Relaxed surfaces of Na2Si6O13 (Aea2)

Miller indices refer to the conventional cell with roughly a = 6.7 Å, b = 35.9 Å, c = 5.0 Å. A slab's termination, or an adsorbate's site, needn't be the most stable one. Unless it was free, the lattice is the bulk crystal's, which may come from another functional.

A (102) slab (20 Na, 130 O and 60 Si atoms), relaxed in r2SCAN with the first 85 atoms held:
210
Lattice="14.2677 0 0 -7.1339 17.9542 0 0 0 27.8295" pbc="T T F"
Si -2.124 11.246 11.595
Si 5.033 4.078 11.756
Si -2.054 16.576 11.833
O 1.095 6.941 12.062
O 9.978 7.759 12.076
Na 3.174 8.066 12.106
Si 3.298 11.246 12.23
O 2.852 12.808 12.189
O 8.265 13.654 12.191
O 1.161 1.463 12.279
O 9.914 2.589 12.346
O 2.117 10.195 12.345
Si 10.519 4.078 12.367
O 9.319 5.146 12.436
O 7.432 6.941 12.357
O 9.71 0 12.467
O 0.356 13.654 12.479
O 2.342 15.366 12.509
Si 3.4 16.576 12.457
O 7.524 1.463 12.565
Na 9.021 9.889 12.584
Si 9.008 6.709 12.758
Si 1.898 13.876 12.919
Si 9.078 1.378 12.996
O 6.842 10.195 13.238
O -2.041 11.014 13.224
Na 0.039 9.889 13.269
O 5.129 4.3 13.354
O -0.284 5.146 13.352
Si 0.162 6.709 13.393
O -1.974 16.491 13.442
O -1.018 7.759 13.508
O 4.297 11.014 13.52
Si 7.383 13.876 13.53
O 6.778 15.366 13.509
O 13.708 0 13.63
Si 0.264 1.378 13.619
O 11.488 4.3 13.642
O 6.184 12.808 13.599
O -0.793 2.589 13.672
Na 5.885 8.066 13.746
O 4.388 16.491 13.728
Si 5.872 11.246 13.921
Si -1.238 4.078 14.082
Si 5.942 16.576 14.159
O 9.091 6.941 14.387
O 3.707 7.759 14.401
Na -3.097 8.066 14.432
O -3.42 12.808 14.515
O 1.993 13.654 14.517
O 9.158 1.463 14.605
Si -2.974 11.246 14.556
O 3.643 2.589 14.672
Si 4.247 4.078 14.693
O 1.161 6.941 14.683
O 10.114 10.195 14.671
O 3.438 0 14.793
O 3.048 5.146 14.762
O 8.352 13.654 14.805
O -3.929 15.366 14.835
Si -2.871 16.576 14.782
O 1.253 1.463 14.891
Na 2.749 9.889 14.909
Si 2.737 6.709 15.084
Si -4.374 13.876 15.245
Si 2.807 1.378 15.322
Na 8.035 9.889 15.595
O 0.571 10.195 15.564
O 5.956 11.014 15.55
O -1.142 4.3 15.68
O 7.713 5.146 15.678
Si 8.158 6.709 15.719
O 6.978 7.759 15.834
O -1.975 11.014 15.846
O 0.507 15.366 15.835
O 6.022 16.491 15.768
Si 8.261 1.378 15.945
O -0.088 12.808 15.925
Si 1.112 13.876 15.856
O 7.437 0 15.956
O 7.203 2.589 15.997
O 5.217 4.3 15.967
Na -0.386 8.066 16.072
O -1.883 16.491 16.054
Si -0.399 11.246 16.247
O 7.781 5.587 7.549
O -0.915 7.302 7.483
Na 1.084 8.036 7.498
O 0.84 12.919 7.531
O 7.819 8.337 7.566
O 6.61 13.121 7.604
O 5.502 6.975 7.725
Na 7.087 10.636 7.697
O 8.259 0.25 7.847
O 7.879 2.861 7.809
O 0.274 10.216 7.815
O 0.693 15.497 7.882
Na -2.077 9.53 8.012
O -1.636 14.151 7.974
Si 8.403 4.304 8.122
Si 7.029 7.076 8.078
Si 1.141 11.46 8.055
Si 1.543 16.741 8.188
Si 7.064 1.447 8.311
Si -0.148 14.059 8.284
O 3.538 4.436 8.631
O -1.944 5.048 8.606
O 4.926 10.221 8.592
O -3.939 10.613 8.635
Si -1.622 6.719 8.756
Si 5.77 13.648 8.786
O 5.3 15.288 8.825
O 9.741 4.353 8.95
O 2.941 16.525 8.861
O 11.605 2.554 9.032
O 2.413 11.214 8.969
Na 4.103 7.937 9.055
O 4.337 12.903 9.058
O 5.117 17.894 9.093
O -2.947 7.458 9.209
Na 9.348 8.417 9.326
Si 4.066 11.32 9.289
Si 12.583 1.418 9.432
Si 11.295 4.182 9.409
Si 4.443 16.414 9.493
O 7.357 6.9 9.721
O 1.894 7.685 9.703
O -5.045 12.82 9.846
O 7.386 1.459 9.946
Si 2.699 4.181 9.911
Si 9.592 11.187 9.906
O 0.311 13.781 9.86
O 2.137 2.581 9.997
O -0.62 6.762 10.109
O 1.579 0.003 10.166
O -0.358 1.74 10.167
O 1.336 5.048 10.162
O 6.577 13.552 10.242
O -5.77 15.31 10.178
O 8.259 10.383 10.27
Si 0.968 6.608 10.423
Na 0.919 9.654 10.356
Si -4.954 16.561 10.541
Si 8.13 13.692 10.572
Si 1.211 1.538 10.679
Na 6.227 9.787 10.779
O 4.204 11.026 10.911
O 11.394 4.241 11.008
O 6.083 5.071 11.044
O -1.113 10.206 10.972
Si 6.445 6.673 11.055
O 4.299 16.474 11.096
O 5.221 7.67 11.224
Si -0.613 13.873 11.188
O -1.256 15.368 11.188
O 5.669 0.001 11.293
Si 6.507 1.388 11.313
O 3.506 4.334 11.342
Na -2.215 8.111 11.306
O -3.703 11.067 11.262
O -1.793 12.815 11.276
O 5.428 2.555 11.383
O -3.64 16.509 11.359
Si 6.776 4.076 16.55
O -2.401 7.406 16.544
Si -0.323 16.59 16.625
O 11.699 2.401 16.783
O 2.818 6.826 16.757
Na 4.995 7.833 16.767
Si 10.762 6.429 16.943
Si 5.121 11.04 16.947
O -4.324 13.727 16.903
O -6.021 15.72 16.893
O 2.882 1.434 16.958
Si 12.283 3.853 17.015
O 9.252 6.872 16.983
O 3.957 10.013 17.082
O 2.203 13.63 17.093
O 9.266 1.469 17.194
O 0.432 2.267 17.165
O 4.683 12.645 17.159
Si 3.736 13.872 17.159
Si 5.241 16.676 17.184
O 11.046 4.91 17.283
O 4.331 15.284 17.324
O 4.263 17.891 17.351
Si 1.569 6.424 17.667
Si -5.517 14.407 17.744
Si 10.787 1.43 17.791
O 1.418 4.866 17.825
O -0.429 11.008 17.835
Si 1.648 1.496 17.986
Na 1.423 9.84 17.981
O 9.096 10.831 18.023
Na -2.707 10.877 17.991
O 7.665 13.193 18.042
O 6.979 4.218 18.091
O 6.349 10.912 18.071
Si 7.785 11.605 18.087
Si 0.524 3.537 18.202
O 0.681 7.551 18.186
O -0.205 16.477 18.176
O -0.99 4.063 18.32
Si -6.333 16.516 18.313
O 6.322 16.601 18.397
O 1.399 0.019 18.571
Na 8.527 2.871 19.039
O -5.563 15.296 19.149
O 1.553 2.667 19.175
O 10.753 1.923 19.255

A (131) slab (12 Na, 78 O and 36 Si atoms), relaxed in r2SCAN with the first 47 atoms held:
126
Lattice="8.3278 0 0 -3.8944 18.923 0 0 0 26.1832" pbc="T T F"
O 0.797 11.496 10.927
O -1.076 9.618 11.149
Si 5.648 9.831 11.212
O 5.336 11.408 11.191
Si 4.335 12.666 11.245
Na 4.274 5.519 11.54
O 3.901 18.563 11.508
O 1.016 6.675 11.63
O 0.959 13.897 11.908
O 5.123 13.897 11.908
Na 1.694 3.418 12.078
O 3.03 12.286 12.115
Si 1.418 12.374 12.123
Si 0.171 15.28 12.116
O 3.703 2.181 12.233
O 5.11 9.144 12.572
O -3.367 16.408 12.562
O 6.183 5.419 12.811
O 1.172 16.32 12.826
Na 6.96 3.16 12.854
Si 4.374 17.868 12.891
Si -2.746 14.988 12.993
O -1.134 15.063 13.039
O 2.642 5.273 13.249
Si 1.54 6.409 13.163
O 0.772 18.888 13.208
O 0.892 11.812 13.54
Si 4.227 1.475 13.62
O -2.821 18.755 13.609
O 1.98 7.865 13.737
Si 1.484 17.57 13.788
O 0.541 2.478 13.931
O 3.087 17.778 13.866
O 0.221 5.886 14
Si 6.924 6.123 14.021
O 6.715 7.731 14.139
Si 5.582 8.871 14.096
O 5.328 2.332 14.37
Si 1.282 1.189 14.479
Na 4.38 4.519 14.544
O 5.056 14.588 14.465
O 2.907 1.392 14.604
O 6.169 10.237 14.707
O 4.296 8.359 14.93
Si 2.693 8.572 14.992
O 2.38 10.149 14.971
Si 1.379 11.407 15.026
O -0.908 13.63 6.009
Si -1.094 14.2 7.39
O 2.264 1.27 7.932
O 4.89 7.373 7.945
Na -1.012 8.211 8.008
O 3.589 15.141 8.103
O -0.102 15.197 8.16
Si 4.351 13.641 8.291
Na 5.025 4.935 8.385
O -2.383 14.033 8.357
Na 1.589 3.294 8.71
O 6.827 3.714 8.682
O -0.257 10.259 8.74
O -0.654 17.717 8.716
Si 3.178 16.474 8.809
Si 2.81 0.377 9.072
O 0.575 6.929 9.066
O 4.237 17.566 9.103
Si 0.071 16.412 9.219
O 1.708 16.694 9.259
O 7.57 1.198 9.373
Si 4.589 7.613 9.496
O 3.877 13.166 9.766
O 4.084 0.949 9.918
Si 7.17 2.749 9.874
Si 0.063 0.026 10.049
O 4.85 9.164 9.986
O 3.541 3.648 10.087
O 3.113 7.147 10.069
O 1.64 0.129 10.241
O 5.638 6.594 10.155
Si 1.503 7.458 10.21
Si 0.212 10.118 10.231
Na -0.746 5.561 10.294
O 1.406 9.052 10.54
Si 4.283 2.379 10.671
O -0.316 15.888 10.694
O 0.022 3.304 10.801
O 5.887 2.524 10.922
Na 1.375 4.282 15.054
O 2.467 15.334 15.335
O 0.898 17.233 15.298
O 6.327 5.498 15.457
O 2.128 12.633 15.749
Na 7.034 2.459 15.766
Si -1.506 11 15.944
O 0.091 11.021 15.904
Si -2.837 13.964 15.899
O 0.646 0.889 15.99
O -2.081 12.515 16.014
Si 2.619 14.045 16.325
O 2.164 7.847 16.351
O -1.813 15.11 16.543
Si 1.593 16.231 16.508
Na 3.943 1.912 16.71
O 2.843 4.425 16.837
O 4.174 13.855 16.798
Si -1.242 16.504 16.979
Si 6.568 5.637 17.058
O -2.195 17.729 17.116
O 5.893 1.035 17.224
O -1.342 7.232 17.334
O -1.625 9.924 17.259
O 2.704 17.244 17.262
Si 1.229 0.377 17.436
O 1.691 14.763 17.444
O 0.199 16.639 17.516
O -0.789 4.525 17.569
Si 3.451 5.627 17.612
Si -0.75 8.647 17.595
Si 2.902 18.77 17.559
O 5.028 5.679 17.725
Si 2.299 8.245 17.96
O 2.211 1.403 18.068
O 8.179 0.126 18.314
Na 1.044 3.437 18.286
O 0.659 8.665 18.275
O 3.335 9.244 18.45
O 2.566 6.616 18.48

A (231) slab (16 Na, 104 O and 48 Si atoms), relaxed in r2SCAN with the first 72 atoms held:
168
Lattice="11.9663 0 0 -5.7956 18.4298 0 0 0 26.7987" pbc="T T F"
Si 7.057 4.175 11.216
O 5.802 13.057 11.231
Na 10.054 5.559 11.252
O 3.428 14.199 11.288
O -3.014 17.204 11.284
Na 1.247 5.503 11.494
Si -3.003 11.456 11.542
Si 5.924 11.473 11.472
O 5.636 15.618 11.65
O 5.494 4.296 11.721
Na 4.071 7.335 11.664
Na 7.23 7.279 11.905
O 7.433 11.134 11.949
Si 7.793 1.301 11.962
Si 10.833 1.285 12.032
O -2.069 10.246 12.036
O 0.912 14.04 11.974
O 5.541 18.188 12.022
Si -2.003 8.623 12.115
O 7.949 5.021 12.214
Si 1.074 8.594 12.24
O -2.499 12.832 12.205
O 2.962 4.142 12.386
O 9.302 1.396 12.54
O -0.49 8.264 12.64
O 4.914 10.976 12.632
Si 5.841 16.78 12.738
O 1.966 7.395 12.764
O 1.46 10.066 12.813
Si -3.067 16.757 12.835
O -0.524 4.854 12.939
O -0.199 2.155 13.009
O -2.404 15.305 13
O 6.783 1.237 13.223
O 8.945 8.11 13.305
O -4.612 16.737 13.299
O 5.459 7.227 13.489
Si -2.199 13.782 13.467
Si 0.859 13.76 13.564
O 3.33 1.975 13.785
Si -0.134 3.578 13.793
O -2.238 17.788 13.751
Si 2.944 3.549 13.917
O 1.688 12.431 13.933
Na 5.941 4.933 13.954
O -0.685 13.574 13.99
O 4.838 16.578 13.986
Na 9.099 4.877 14.195
Si 1.81 10.847 14.174
Si 4.85 10.831 14.243
O 1.38 3.67 14.423
Na -0.043 6.709 14.365
O 1.523 14.992 14.351
Na 3.116 6.653 14.607
Si 3.679 0.676 14.664
Si 6.719 0.659 14.733
O 5.784 9.62 14.738
O 3.319 10.508 14.651
O -3.202 13.415 14.676
O 1.427 17.562 14.724
Si 5.849 7.997 14.817
O 3.836 4.396 14.916
Si 8.927 7.969 14.941
O 5.353 12.206 14.906
O 10.814 3.516 15.087
O 5.188 0.77 15.241
O 7.363 7.638 15.342
O 0.8 10.35 15.334
Si 1.727 16.154 15.44
O 9.819 6.769 15.466
O -2.653 9.44 15.515
Si 4.785 16.131 15.537
O 0.807 0.331 7.174
O -2.628 10.772 7.478
O 2.593 2.365 8.038
Si 1.044 1.481 8.137
O -0.063 2.724 8.229
O 8.961 6.244 8.179
O 1.263 7.847 8.164
O -2.81 13.517 8.163
Na 1.792 4.523 8.522
Si -2.39 11.938 8.46
Na -0.702 6.852 8.744
O 1.405 10.564 8.746
Si 8.574 4.909 8.825
Na 8.885 8.976 8.788
O -0.727 12.223 8.772
Na 5.243 5.992 8.899
O 9.486 3.645 9.018
O -2.326 16.033 8.955
Si 1.735 8.955 9.135
Si 0.755 11.943 9.062
O 4.946 14.618 9.149
Si -3.195 14.676 9.205
O 3.875 0.25 9.286
O 3.414 9.089 9.31
Si 3.024 1.637 9.447
Si -0.879 3.275 9.507
O 7.162 4.766 9.611
O 1.615 13.119 9.624
O 1.489 1.224 9.793
Si 4.907 9.237 9.751
O -0.265 4.712 9.879
O -2.943 11.53 9.937
O 5.714 7.938 9.992
Si -2.073 17.255 10.005
O 3.544 5.247 10.101
O 5.498 10.643 10.088
O 1.692 15.759 10.137
O 3.891 2.6 10.417
O -4.006 14.508 10.465
O 10.832 2.091 10.588
O 1.137 8.784 10.616
O -0.53 17.043 10.611
Si 1.011 17.076 10.61
O -2.38 7.874 10.747
Si 5.05 14.431 10.671
Si 1.979 14.249 10.778
O 7.415 2.579 11.042
O 1.815 18.345 11.034
Si 3.956 4.075 11.109
O 7.494 4.086 15.344
O 7.661 1.451 15.733
O 5.39 14.686 15.733
O 2.675 0.468 15.927
O 4.78 7.564 16
O 3.233 16.133 16.018
O 1.469 6.799 16.064
Si 5.501 13.153 16.198
Si -3.384 13.115 16.294
O 5.625 17.208 16.422
Si 7.718 2.958 16.464
O 11.365 1.415 16.588
Si 10.823 3.044 16.662
O -2.642 11.763 16.657
O 6.995 12.973 16.739
O 0.699 15.913 16.675
Na 1.791 4.545 16.782
Si 0.129 0.102 16.953
Si -2.364 10.171 16.981
Si 0.796 10.282 16.954
O -2.714 14.389 17.003
O 9.274 2.973 17.059
O 4.159 12.878 17.164
Na 7.459 5.56 17.25
O -0.736 10.232 17.363
O 1.622 11.688 17.369
Si 2.965 0.008 17.539
O -0.2 3.936 17.509
Si 4.684 7.084 17.543
Si 1.619 7.447 17.53
O 1.73 9.107 17.474
O -2.291 16.895 17.484
Na -1.091 6.089 17.576
O 6.783 3.203 17.707
Si 0.542 14.92 17.891
O -4.49 18.349 17.949
O 3.202 7.065 18.037
Si 2.748 12.663 17.953
O 8.76 9.464 18.09
O 1.863 14.085 18.18
Si -2.482 15.446 18.238
O 5.899 6.597 18.308
O 3.74 1.039 18.371
O 0.597 6.936 18.59
O -0.803 14.948 18.641
Na 5.244 2.41 18.914
O -3.377 15.377 19.482

A (122) slab (20 Na, 130 O and 60 Si atoms), relaxed in r2SCAN with the first 78 atoms held:
210
Lattice="14.2677 0 0 0.8626 18.1042 0 0 0 26.3539" pbc="T T F"
O 7.713 6.408 11.088
Na 13.881 9.354 11.104
Si 2.807 2.626 11.219
O 13.126 5.57 11.199
O 9.99 14.995 11.15
O 4.067 16.733 11.245
O 4.577 14.156 11.257
O 2.081 15.032 11.435
O 5.217 5.607 11.484
Si 5.023 12.612 11.498
O 7.203 3.913 11.733
O 3.842 11.585 11.747
Si 8.261 2.706 11.837
O 11.703 9.134 11.793
Na 4.899 9.442 11.784
Si 3.623 15.309 11.843
Si 6.758 5.443 11.949
O 2.82 8.321 11.884
O 7.437 1.34 12.024
Na 10.746 11.311 12.023
O 14.018 17.97 12.026
O 9.158 8.359 12.177
O 8.504 16.862 12.237
O 6.114 18.006 12.31
Si 9.108 15.388 12.45
O 11.044 6.589 12.486
O 13.952 12.509 12.514
Si 12.244 5.521 12.555
Si 10.733 8.18 12.605
O 8.567 11.7 12.633
Si 6.805 0.042 12.726
O 11.639 4.042 12.726
Na 1.764 11.4 12.703
O 7.909 14.337 12.655
O 2.886 2.917 12.804
O 6.022 12.547 12.807
O 9.249 2.953 13.087
O 11.435 1.49 13.178
Si 1.887 8.262 13.234
O 0.707 9.318 13.213
Si 7.597 12.829 13.175
Si 12.259 0.122 13.344
O 1.441 6.707 13.394
Na 7.61 9.653 13.41
Si 10.803 2.924 13.526
O 6.854 5.868 13.505
O 3.719 15.294 13.457
O 12.573 14.455 13.563
O 12.064 17.032 13.552
O 10.077 15.331 13.742
O 13.213 5.905 13.79
Si 13.019 12.911 13.805
O 0.932 4.212 14.04
Si 1.989 3.004 14.144
O 5.432 9.433 14.099
Na 12.896 9.741 14.09
O 11.839 11.884 14.054
Si 11.619 15.608 14.15
O 10.817 8.62 14.191
O 6.885 0.164 14.333
O 1.165 1.639 14.331
Si 0.487 5.742 14.255
Na 4.474 11.61 14.33
O 2.886 8.658 14.484
O 2.232 17.161 14.544
O 13.247 0.201 14.616
O 4.773 6.888 14.793
O 7.681 12.808 14.821
Si 2.837 15.686 14.756
Si 5.972 5.82 14.862
Si 4.462 8.479 14.911
O 2.296 11.999 14.94
Si 0.534 0.341 15.033
O 5.368 4.34 15.032
Na 9.76 11.698 15.009
O 1.637 14.636 14.962
O 10.883 3.215 15.11
O 14.018 12.846 15.114
O 5.372 0.767 7.202
Na 13.762 14.139 7.642
O 12.76 16.163 7.591
O 10.23 0.27 7.742
Na 8.779 9.751 7.915
O 12.572 12.048 7.875
O 7.131 16.38 7.895
O 6.19 13.759 8.043
O 9.392 2.703 8.073
Si 9.016 1.151 8.162
O 0.961 2.762 8.219
O 7.133 11.171 8.2
O 4.518 11.577 8.172
O 6.871 7.244 8.335
Si 7.221 14.884 8.331
Si 6.884 18.017 8.292
Na 5.412 9.154 8.437
Si 11.843 17.029 8.478
O 7.625 0.567 8.587
Si 5.926 12.121 8.598
O 1.809 14.437 8.735
O 13.487 5.653 8.772
O 8.428 4.942 8.945
Si 7.114 5.899 9.028
O 10.44 16.307 8.973
Si 11.526 12.137 9.069
O 11.015 13.717 9.08
O 8.521 14.471 9.097
O 5.774 4.96 9.176
O 13.119 8.309 9.156
O 10.277 11.144 9.218
Si 9.556 3.841 9.27
Si 14.004 7.081 9.317
O 3.352 8.919 9.425
Na 2.667 11.165 9.374
O 11.019 4.551 9.49
Si 10.064 14.87 9.549
Si 0.285 2.351 9.567
O 9.122 8.214 9.577
Na 11.148 9.083 9.566
O 14.042 0.831 9.743
Si 12.649 4.691 9.808
O 12.501 17.741 9.823
O 6.171 17.78 9.761
O 13.174 3.213 9.914
O 3.415 6.31 9.908
O 1.129 7.305 10.042
O 14.737 16.391 10.024
Si 1.147 14.929 10.08
Si 4.455 5.121 10.155
Si 2.74 7.768 10.267
Na 8.111 11.12 10.339
O 6.046 12.33 10.25
O 14.159 13.905 10.341
O 3.7 3.727 10.428
Si 14.034 17.76 10.384
O 9.199 2.833 10.522
O 0.719 11.281 10.524
O 12.362 12.003 10.522
Si 8.204 8.118 10.848
O 3.448 1.188 10.922
O 1.251 2.682 10.877
Si 13.921 12.383 10.861
Si 5.139 17.925 10.998
O 6.94 9.044 11.066
O 8.659 9.667 15.397
O 5.272 1.777 15.493
Si 9.838 8.618 15.502
Si 1.346 13.134 15.451
Si 5.926 0.306 15.621
O 2.925 3.163 15.563
O 9.392 7.049 15.648
Na 1.201 10.082 15.609
O 6.123 14.746 15.633
Si 4.635 3.183 15.842
O 0.599 6.138 15.816
O 11.725 15.687 15.784
O 5.724 17.315 15.938
O 6.92 6.062 16.139
Si 7.061 13.534 16.149
O 3.731 15.681 16.088
Si 9.965 3.473 16.414
O 13.385 9.801 16.434
Na 6.853 10.244 16.514
O 0.55 0.462 16.607
O 8.978 2.149 16.566
O 9.073 4.729 16.556
O 4.412 8.832 16.554
Si 5.282 15.82 16.562
Si 8.428 6.343 16.738
Na 12.517 11.867 16.69
O 7.074 0.327 16.849
Si 8.595 0.659 16.759
O 10.814 9.019 16.751
O 12.704 7.252 16.903
O 10.536 12.773 16.938
O 8.345 14.366 16.904
O 10.583 17.729 16.979
Si 13.944 6.303 17.132
O 6.43 12.454 17.112
O 1.423 13.28 17.116
Si 11.566 16.388 17.225
O 13.268 4.766 17.333
Si 12.383 8.863 17.266
Si 9.851 14.096 17.262
Si 2.672 3.237 17.496
O 4.308 3.232 17.453
Si 3.127 8.481 17.468
O 11.083 3.24 17.639
Si 12.646 3.407 17.672
O 8.093 7.717 17.805
O 2.088 9.569 17.782
O 2.013 4.597 17.855
O 3.105 6.99 17.973
O 10.577 15.33 18.007
O 12.864 16.883 17.975
Si 0.496 1.056 18.064
O 1.901 1.958 18.113
O 13.532 2.207 18.102
O 5.511 15.631 18.087
Si 14.639 13.828 18.177
O 8.751 6.434 18.375
O 0.562 6.609 18.422
O 14.829 15.346 18.586
O 13.605 12.801 18.673
Na 5.329 13.587 18.69
O 12.35 9.092 18.83
Na 14.294 10.291 18.758
Na 10.129 8.355 18.887
Si 2.052 5.998 18.966
O 0.935 18.009 19.069
Si 14.013 16.708 19.331

A (122) slab (20 Na, 130 O and 60 Si atoms), relaxed in r2SCAN with the first 127 atoms held:
210
Lattice="14.2677 0 0 0.8626 18.1042 0 0 0 30.2319" pbc="T T F"
Si 5.023 12.612 11.637
O 7.203 3.913 11.872
O 11.703 9.134 11.932
Na 4.899 9.442 11.923
O 3.842 11.585 11.886
Si 8.261 2.706 11.976
O 2.82 8.321 12.023
Si 3.623 15.309 11.982
Si 6.758 5.443 12.088
O 7.437 1.34 12.163
Na 10.746 11.311 12.162
O 14.018 17.97 12.165
O 9.158 8.359 12.316
O 8.504 16.862 12.376
O 6.114 18.006 12.449
O 11.044 6.589 12.625
Si 9.108 15.388 12.589
Si 12.244 5.521 12.694
Si 10.733 8.18 12.744
O 13.952 12.509 12.653
Na 1.764 11.4 12.842
O 8.567 11.7 12.772
O 7.909 14.337 12.794
Si 6.805 0.042 12.865
O 2.886 2.917 12.943
O 11.639 4.042 12.864
O 6.022 12.547 12.946
O 9.249 2.953 13.226
O 11.435 1.49 13.317
Si 7.597 12.829 13.314
Si 1.887 8.262 13.373
O 0.707 9.318 13.352
Si 12.259 0.122 13.483
O 1.441 6.707 13.533
Na 7.61 9.653 13.549
O 6.854 5.868 13.644
O 3.719 15.294 13.596
Si 10.803 2.924 13.665
O 12.573 14.455 13.702
O 12.064 17.032 13.691
O 13.213 5.905 13.929
Si 13.019 12.911 13.944
O 10.077 15.331 13.881
O 0.932 4.212 14.179
O 5.432 9.433 14.238
Na 12.896 9.741 14.229
O 11.839 11.884 14.193
Si 1.989 3.004 14.283
O 10.817 8.62 14.33
Si 11.619 15.608 14.289
Si 0.487 5.742 14.394
O 6.885 0.164 14.472
O 1.165 1.639 14.47
Na 4.474 11.61 14.469
O 2.886 8.658 14.622
O 2.232 17.161 14.683
O 13.247 0.201 14.755
O 4.773 6.888 14.932
Si 2.837 15.686 14.895
Si 5.972 5.82 15.001
O 7.681 12.808 14.96
Si 4.462 8.479 15.05
Na 9.76 11.698 15.148
O 2.296 11.999 15.079
O 1.637 14.636 15.101
Si 0.534 0.341 15.172
O 10.883 3.215 15.249
O 5.368 4.34 15.171
O 14.018 12.846 15.253
O 2.978 3.252 15.533
O 5.163 1.789 15.623
Si 1.326 13.128 15.621
Si 9.884 8.561 15.68
O 8.703 9.617 15.659
Si 5.987 0.421 15.79
O 9.438 7.006 15.84
Na 1.339 9.952 15.856
O 11.715 15.593 15.902
Si 4.532 3.223 15.971
O 0.583 6.167 15.951
O 6.302 14.754 16.009
O 5.792 17.331 15.997
O 6.942 6.204 16.236
O 3.806 15.63 16.187
Si 6.748 13.209 16.25
O 8.928 4.511 16.485
O 13.428 9.732 16.545
Na 6.624 10.04 16.536
O 5.567 12.183 16.499
Si 9.986 3.303 16.589
O 4.545 8.918 16.636
Si 5.348 15.907 16.595
Si 8.483 6.04 16.701
O 0.613 0.463 16.778
O 9.162 1.938 16.776
Na 12.471 11.909 16.775
O 10.883 8.956 16.929
O 10.229 17.46 16.989
O 6.976 0.5 17.062
O 12.769 7.187 17.238
Si 10.833 15.985 17.202
Si 13.969 6.119 17.307
O 1.41 13.107 17.266
Si 12.458 8.778 17.357
O 10.293 12.297 17.385
O 9.634 14.935 17.407
Si 8.53 0.64 17.478
O 13.364 4.639 17.478
Na 3.489 11.997 17.455
O 4.612 3.514 17.556
O 7.747 13.145 17.559
O 10.974 3.551 17.839
O 13.16 2.087 17.93
Si 9.323 13.427 17.927
Si 3.612 8.859 17.986
O 2.432 9.916 17.965
Si 13.984 0.72 18.096
O 3.166 7.305 18.146
Na 9.335 10.251 18.162
O 5.444 15.892 18.209
Si 12.528 3.522 18.278
O 8.579 6.466 18.257
O 14.298 15.053 18.315
O 13.789 17.63 18.304
O 0.671 6.503 18.542
O 11.803 15.929 18.494
Si 14.744 13.508 18.557
O 1.736 6.735 7.458
Si 0.973 6.702 8.773
O 13.541 6.401 8.864
Na 5.724 9.996 9.329
O 13.407 3.632 9.625
O 9.021 8.319 9.679
Na 11.049 9.098 9.695
O 3.704 9.26 9.746
O 13.493 0.939 9.801
O 1.145 5.348 9.88
O 1.252 7.962 9.873
Na 2.781 11.299 9.899
Si 13.802 5.228 9.952
Si 14.126 2.315 10.102
O 3.484 6.631 10.123
O 14.592 16.485 10.16
Si 2.791 8.172 10.375
O 5.859 12.126 10.35
O 14.104 13.85 10.434
O 3.394 3.848 10.551
O 0.726 11.319 10.626
O 12.298 11.803 10.624
Si 13.446 17.724 10.587
Na 7.803 11.165 10.729
Si 14.98 15.088 10.736
Si 3.913 5.314 10.79
O 1.187 2.478 10.931
O 3.508 1.239 10.955
Si 8.158 8.079 10.973
Si 13.757 12.235 11.005
Si 5.128 17.893 11.145
O 7.557 6.482 11.179
O 6.925 9.09 11.17
Na 13.937 9.349 11.203
Si 2.762 2.576 11.383
O 13.118 5.534 11.351
O 4.571 14.193 11.394
O 3.958 16.793 11.413
O 2.066 14.962 11.526
O 5.149 5.4 11.726
O 7.223 9.873 18.772
O 13.722 12.334 18.754
O 2.708 4.873 18.857
Si 3.804 3.7 18.99
Si 13.351 16.221 19.022
O 8.655 0.833 19.08
Si 2.208 6.398 19.136
O 4.064 17.923 19.101
O 4.709 9.236 19.189
Na 6.149 11.967 19.24
O 0.767 0.847 19.307
Si 6.23 8.791 19.267
O 3.007 2.353 19.383
Na 0.867 10.638 19.407
O 4.179 12.93 19.351
Si 4.621 16.492 19.49
O 6.515 7.308 19.631
O 9.29 13.518 19.581
Si 3.099 13.95 19.706
O 7.213 17.953 19.701
O 12.639 3.804 19.846
Si 7.989 6.452 19.791
O 1.589 13.508 19.824
O 3.337 15.504 19.823
Si 2.306 0.978 19.896
O 4.943 4.101 20.047
O 7.469 4.958 20.101
Si 7.464 0.959 20.165
O 6.917 2.435 20.24
Si 8.076 14.014 20.485
O 2.265 7 20.596
O 13.612 16.334 20.569
Si 6.397 3.908 20.75
O 8.935 7.254 20.741
O 8.081 15.588 20.686
O 5.551 16.35 20.82
Si 7.076 16.866 20.89
O 7 13.058 20.974
O 2.171 0.618 21.42
Na 0.878 17.795 21.437
O 7.93 0.264 21.63
O 7.571 17.731 22.215
O 6.342 4.043 22.328
